Relaxed structures from a DFT study of the reaction SiH2(g) + Cl* → SiH2Cl* (insertion in a surface bond) at a surface Si atom on Cl-covered Si(001)-2×1

They can include metastable forms and reference structures, such as a clean host or a free molecule. Learned potentials proposed many of the starting structures, and made any amorphous part.

A slab (Cl16H34Si113), relaxed in r2SCAN+rVV10 with the first 64 atoms held:
163
Lattice="15.3748 0 0 0 15.3748 0 0 0 27.5" pbc="T T F"
H 1.922 0.789 6
H 5.766 0.789 6
H 9.609 0.789 6
H 13.453 0.789 6
H 1.922 3.055 6
H 5.766 3.055 6
H 9.609 3.055 6
H 13.453 3.055 6
H 1.922 4.633 6
H 5.766 4.633 6
H 9.609 4.633 6
H 13.453 4.633 6
H 1.922 6.899 6
H 5.766 6.899 6
H 9.609 6.899 6
H 13.453 6.899 6
H 1.922 8.476 6
H 5.766 8.476 6
H 9.609 8.476 6
H 13.453 8.476 6
H 1.922 10.742 6
H 5.766 10.742 6
H 9.609 10.742 6
H 13.453 10.742 6
H 1.922 12.32 6
H 5.766 12.32 6
H 9.609 12.32 6
H 13.453 12.32 6
H 1.922 14.586 6
H 5.766 14.586 6
H 9.609 14.586 6
H 13.453 14.586 6
Si 1.922 1.922 6.968
Si 5.766 1.922 6.968
Si 9.609 1.922 6.968
Si 13.453 1.922 6.968
Si 1.922 5.766 6.968
Si 5.766 5.766 6.968
Si 9.609 5.766 6.968
Si 13.453 5.766 6.968
Si 1.922 9.609 6.968
Si 5.766 9.609 6.968
Si 9.609 9.609 6.968
Si 13.453 9.609 6.968
Si 1.922 13.453 6.968
Si 5.766 13.453 6.968
Si 9.609 13.453 6.968
Si 13.453 13.453 6.968
Si 0 1.922 8.327
Si 3.844 1.922 8.327
Si 7.687 1.922 8.327
Si 11.531 1.922 8.327
Si 0 5.766 8.327
Si 3.844 5.766 8.327
Si 7.687 5.766 8.327
Si 11.531 5.766 8.327
Si 0 9.609 8.327
Si 3.844 9.609 8.327
Si 7.687 9.609 8.327
Si 11.531 9.609 8.327
Si 0 13.453 8.327
Si 3.844 13.453 8.327
Si 7.687 13.453 8.327
Si 11.531 13.453 8.327
Si 7.656 0 9.684
Si 15.344 0.001 9.683
Si 3.871 3.844 9.68
Si 7.657 3.844 9.682
Si 11.568 3.844 9.678
Si 15.344 3.844 9.686
Si 3.877 7.689 9.686
Si 7.657 7.687 9.682
Si 11.565 7.687 9.681
Si 15.347 7.687 9.683
Si 3.875 11.532 9.686
Si 7.656 11.531 9.686
Si 11.556 11.532 9.687
Si 15.341 11.531 9.685
Si 3.878 15.372 9.688
Si 11.558 15.372 9.686
Si 1.921 0.001 10.963
Si 1.922 3.844 10.965
Si 9.617 3.844 10.952
Si 1.924 7.689 10.965
Si 9.611 7.686 10.955
Si 1.92 11.532 10.964
Si 9.604 11.534 10.973
Si 9.604 15.369 10.969
Si 13.452 0.002 11.117
Si 5.76 3.844 11.111
Si 13.452 3.844 11.121
Si 5.77 7.694 11.123
Si 13.455 7.686 11.116
Si 5.766 11.533 11.125
Si 13.448 11.532 11.121
Si 5.771 15.367 11.127
Si 1.922 1.922 12.287
Si 9.617 1.927 12.273
Si 1.923 5.767 12.288
Si 9.619 5.763 12.271
Si 1.922 9.611 12.288
Si 9.606 9.601 12.28
Si 1.916 13.454 12.286
Si 9.587 13.454 12.306
Si 5.76 1.924 12.508
Si 13.449 1.921 12.518
Si 5.76 5.764 12.506
Si 13.451 5.767 12.517
Si 5.776 9.616 12.528
Si 13.451 9.606 12.513
Si 5.777 13.445 12.538
Si 13.447 13.457 12.515
Si 7.782 1.933 13.735
Si 7.782 5.755 13.734
Si 0.091 1.923 13.766
Si 3.751 1.922 13.77
Si 11.434 1.919 13.771
Si 0.092 5.765 13.766
Si 3.752 5.767 13.771
Si 11.436 5.768 13.768
Si 0.09 9.61 13.768
Si 3.753 9.61 13.768
Si 7.798 9.628 13.781
Si 11.433 9.6 13.756
Si 7.78 13.432 13.828
Si 0.087 13.453 13.768
Si 3.747 13.457 13.764
Si 11.429 13.466 13.763
Si 8.38 7.672 14.948
Si 0.706 0.001 14.979
Si 3.125 0 14.983
Si 8.376 0.028 14.971
Si 10.799 0.003 14.994
Si 0.711 3.844 14.98
Si 3.131 3.844 14.982
Si 8.398 3.846 14.967
Si 10.815 3.845 14.977
Si 0.708 7.688 14.979
Si 3.127 7.69 14.983
Si 10.801 7.687 14.983
Si 0.711 11.532 14.982
Si 3.127 11.535 14.971
Si 10.838 11.531 14.959
Si 8.424 11.517 15.074
Cl 11.685 11.524 16.844
Cl 15.37 0.001 16.911
Cl 7.585 0.179 16.864
Cl 0.006 3.844 16.914
Cl 3.832 3.845 16.917
Cl 11.511 3.847 16.915
Cl 7.688 3.869 16.898
Cl 7.585 7.6 16.854
Cl 3.813 7.699 16.925
Cl 11.478 7.693 16.928
Cl 15.372 7.687 16.911
Cl 0.044 11.531 16.929
Cl 3.834 11.552 16.909
Cl 3.811 15.372 16.924
Cl 11.487 15.373 16.934
Si 8.034 11.126 17.369
H 8.964 10.029 17.714
H 6.634 10.747 17.651
Cl 8.54 12.738 18.529

A slab (Cl16H34Si113), relaxed in r2SCAN+rVV10 with the first 64 atoms held:
163
Lattice="15.3748 0 0 0 15.3748 0 0 0 27.5" pbc="T T F"
H 1.922 0.789 6
H 5.766 0.789 6
H 9.609 0.789 6
H 13.453 0.789 6
H 1.922 3.055 6
H 5.766 3.055 6
H 9.609 3.055 6
H 13.453 3.055 6
H 1.922 4.633 6
H 5.766 4.633 6
H 9.609 4.633 6
H 13.453 4.633 6
H 1.922 6.899 6
H 5.766 6.899 6
H 9.609 6.899 6
H 13.453 6.899 6
H 1.922 8.476 6
H 5.766 8.476 6
H 9.609 8.476 6
H 13.453 8.476 6
H 1.922 10.742 6
H 5.766 10.742 6
H 9.609 10.742 6
H 13.453 10.742 6
H 1.922 12.32 6
H 5.766 12.32 6
H 9.609 12.32 6
H 13.453 12.32 6
H 1.922 14.586 6
H 5.766 14.586 6
H 9.609 14.586 6
H 13.453 14.586 6
Si 1.922 1.922 6.968
Si 5.766 1.922 6.968
Si 9.609 1.922 6.968
Si 13.453 1.922 6.968
Si 1.922 5.766 6.968
Si 5.766 5.766 6.968
Si 9.609 5.766 6.968
Si 13.453 5.766 6.968
Si 1.922 9.609 6.968
Si 5.766 9.609 6.968
Si 9.609 9.609 6.968
Si 13.453 9.609 6.968
Si 1.922 13.453 6.968
Si 5.766 13.453 6.968
Si 9.609 13.453 6.968
Si 13.453 13.453 6.968
Si 0 1.922 8.327
Si 3.844 1.922 8.327
Si 7.687 1.922 8.327
Si 11.531 1.922 8.327
Si 0 5.766 8.327
Si 3.844 5.766 8.327
Si 7.687 5.766 8.327
Si 11.531 5.766 8.327
Si 0 9.609 8.327
Si 3.844 9.609 8.327
Si 7.687 9.609 8.327
Si 11.531 9.609 8.327
Si 0 13.453 8.327
Si 3.844 13.453 8.327
Si 7.687 13.453 8.327
Si 11.531 13.453 8.327
Si 3.874 0 9.684
Si 7.657 0 9.685
Si 11.562 0 9.684
Si 15.344 0 9.685
Si 3.88 3.846 9.688
Si 7.655 3.843 9.683
Si 11.56 3.842 9.682
Si 15.348 3.842 9.681
Si 3.876 7.687 9.687
Si 7.654 7.687 9.685
Si 11.557 7.687 9.684
Si 15.345 7.687 9.682
Si 3.88 11.529 9.689
Si 7.653 11.532 9.683
Si 11.557 11.531 9.683
Si 15.346 11.533 9.679
Si 1.922 0.002 10.965
Si 1.924 3.845 10.963
Si 9.606 3.84 10.96
Si 1.921 7.688 10.964
Si 9.604 7.686 10.966
Si 1.922 11.534 10.96
Si 9.602 11.531 10.963
Si 9.61 15.372 10.966
Si 5.765 -0.001 11.12
Si 13.453 0 11.119
Si 13.455 3.837 11.108
Si 5.772 3.852 11.131
Si 5.768 7.687 11.127
Si 13.452 7.687 11.112
Si 5.772 11.522 11.131
Si 13.454 11.539 11.107
Si 1.923 1.924 12.287
Si 9.611 1.921 12.286
Si 1.922 5.766 12.286
Si 9.597 5.759 12.282
Si 1.917 9.614 12.282
Si 9.589 9.611 12.285
Si 1.922 13.454 12.286
Si 9.608 13.45 12.288
Si 5.765 1.922 12.518
Si 13.453 1.922 12.515
Si 5.779 5.776 12.54
Si 13.454 5.757 12.497
Si 5.779 9.598 12.54
Si 13.452 9.619 12.495
Si 5.765 13.452 12.519
Si 13.452 13.453 12.515
Si 11.44 5.75 13.736
Si 11.436 9.627 13.729
Si 0.093 1.923 13.767
Si 3.751 1.926 13.771
Si 7.781 1.917 13.765
Si 11.44 1.923 13.769
Si 0.083 5.758 13.757
Si 3.749 5.77 13.772
Si 7.801 5.784 13.803
Si 0.081 9.618 13.757
Si 3.745 9.612 13.764
Si 7.795 9.581 13.814
Si 0.092 13.454 13.766
Si 3.749 13.453 13.769
Si 7.779 13.451 13.77
Si 11.439 13.452 13.769
Si 10.865 7.692 14.917
Si 0.711 0.001 14.98
Si 3.131 0.002 14.981
Si 10.821 0 14.981
Si 0.71 3.845 14.981
Si 3.13 3.849 14.984
Si 8.398 3.837 14.978
Si 10.817 3.847 14.98
Si 0.683 7.688 14.957
Si 3.09 7.695 14.96
Si 0.708 11.532 14.98
Si 3.127 11.531 14.981
Si 8.397 11.529 14.983
Si 10.816 11.528 14.979
Si 8.402 15.372 14.982
Si 8.442 7.678 15.078
Cl 11.785 7.72 16.776
Cl 0.007 0 16.915
Cl 3.833 0.003 16.917
Cl 11.523 0 16.916
Cl 0.002 3.846 16.914
Cl 7.672 3.826 16.909
Cl 3.834 3.859 16.919
Cl 11.517 3.87 16.917
Cl 0.026 7.687 16.907
Cl 3.686 7.728 16.924
Cl 0.001 11.529 16.913
Cl 3.833 11.535 16.915
Cl 7.681 11.514 16.919
Cl 11.517 11.51 16.916
Cl 7.7 15.371 16.918
Si 8.411 7.551 17.434
H 9.262 6.382 17.748
H 9.016 8.801 17.943
Cl 6.613 7.274 18.368

A slab (Cl16H34Si113), relaxed in r2SCAN+rVV10 with the first 64 atoms held:
163
Lattice="15.3748 0 0 0 15.3748 0 0 0 27.5" pbc="T T F"
H 1.922 0.789 6
H 5.766 0.789 6
H 9.609 0.789 6
H 13.453 0.789 6
H 1.922 3.055 6
H 5.766 3.055 6
H 9.609 3.055 6
H 13.453 3.055 6
H 1.922 4.633 6
H 5.766 4.633 6
H 9.609 4.633 6
H 13.453 4.633 6
H 1.922 6.899 6
H 5.766 6.899 6
H 9.609 6.899 6
H 13.453 6.899 6
H 1.922 8.476 6
H 5.766 8.476 6
H 9.609 8.476 6
H 13.453 8.476 6
H 1.922 10.742 6
H 5.766 10.742 6
H 9.609 10.742 6
H 13.453 10.742 6
H 1.922 12.32 6
H 5.766 12.32 6
H 9.609 12.32 6
H 13.453 12.32 6
H 1.922 14.586 6
H 5.766 14.586 6
H 9.609 14.586 6
H 13.453 14.586 6
Si 1.922 1.922 6.968
Si 5.766 1.922 6.968
Si 9.609 1.922 6.968
Si 13.453 1.922 6.968
Si 1.922 5.766 6.968
Si 5.766 5.766 6.968
Si 9.609 5.766 6.968
Si 13.453 5.766 6.968
Si 1.922 9.609 6.968
Si 5.766 9.609 6.968
Si 9.609 9.609 6.968
Si 13.453 9.609 6.968
Si 1.922 13.453 6.968
Si 5.766 13.453 6.968
Si 9.609 13.453 6.968
Si 13.453 13.453 6.968
Si 0 1.922 8.327
Si 3.844 1.922 8.327
Si 7.687 1.922 8.327
Si 11.531 1.922 8.327
Si 0 5.766 8.327
Si 3.844 5.766 8.327
Si 7.687 5.766 8.327
Si 11.531 5.766 8.327
Si 0 9.609 8.327
Si 3.844 9.609 8.327
Si 7.687 9.609 8.327
Si 11.531 9.609 8.327
Si 0 13.453 8.327
Si 3.844 13.453 8.327
Si 7.687 13.453 8.327
Si 11.531 13.453 8.327
Si 3.877 0.003 9.688
Si 7.656 0 9.684
Si 11.558 0.002 9.686
Si 15.344 -0.001 9.683
Si 3.875 3.843 9.686
Si 7.656 3.843 9.686
Si 11.556 3.842 9.687
Si 15.341 3.844 9.685
Si 3.877 7.685 9.686
Si 7.657 7.688 9.682
Si 11.565 7.687 9.681
Si 15.347 7.688 9.683
Si 3.871 11.531 9.68
Si 7.657 11.531 9.682
Si 11.568 11.531 9.678
Si 15.344 11.531 9.686
Si 1.921 -0.001 10.963
Si 9.604 0.006 10.968
Si 1.92 3.843 10.964
Si 9.604 3.84 10.973
Si 1.924 7.686 10.965
Si 9.612 7.689 10.955
Si 1.922 11.53 10.965
Si 9.617 11.531 10.951
Si 5.771 0.008 11.127
Si 5.766 3.842 11.124
Si 13.448 3.843 11.121
Si 5.77 7.681 11.123
Si 13.456 7.689 11.116
Si 5.76 11.531 11.111
Si 13.452 11.531 11.121
Si 13.453 15.373 11.117
Si 1.916 1.92 12.286
Si 9.587 1.92 12.307
Si 1.922 5.764 12.288
Si 9.606 5.773 12.279
Si 1.924 9.608 12.288
Si 9.619 9.612 12.272
Si 9.618 13.448 12.273
Si 1.922 13.453 12.287
Si 5.777 1.93 12.538
Si 13.447 1.917 12.515
Si 5.777 5.759 12.527
Si 13.452 5.769 12.513
Si 5.76 9.611 12.507
Si 13.451 9.608 12.517
Si 5.76 13.451 12.508
Si 13.449 13.454 12.518
Si 7.782 9.62 13.735
Si 7.783 13.443 13.734
Si 0.087 1.921 13.769
Si 3.747 1.918 13.763
Si 7.78 1.943 13.829
Si 11.43 1.909 13.763
Si 7.798 5.748 13.78
Si 0.09 5.764 13.768
Si 3.754 5.765 13.768
Si 11.433 5.775 13.756
Si 0.092 9.609 13.766
Si 3.752 9.608 13.771
Si 11.436 9.607 13.769
Si 0.091 13.451 13.766
Si 3.751 13.453 13.77
Si 11.434 13.456 13.771
Si 8.38 7.703 14.948
Si 0.706 -0.002 14.979
Si 3.125 0 14.983
Si 0.711 3.843 14.982
Si 3.128 3.84 14.97
Si 10.839 3.844 14.958
Si 0.708 7.687 14.979
Si 3.127 7.684 14.983
Si 10.801 7.688 14.983
Si 0.711 11.53 14.98
Si 3.131 11.531 14.982
Si 8.397 11.53 14.966
Si 10.815 11.531 14.977
Si 8.376 15.347 14.972
Si 10.799 15.372 14.993
Si 8.424 3.86 15.073
Cl 11.687 3.853 16.843
Cl 3.811 0.004 16.924
Cl 11.487 0.002 16.933
Cl 0.046 3.843 16.929
Cl 3.838 3.823 16.908
Cl 3.813 7.677 16.925
Cl 11.477 7.682 16.929
Cl 15.371 7.687 16.911
Cl 7.585 7.77 16.855
Cl 0.006 11.529 16.914
Cl 3.831 11.531 16.918
Cl 7.685 11.504 16.897
Cl 11.511 11.529 16.914
Cl 7.586 15.192 16.864
Cl 15.37 15.372 16.911
Si 8.04 4.244 17.371
H 6.639 4.615 17.661
H 8.967 5.343 17.715
Cl 8.559 2.629 18.52
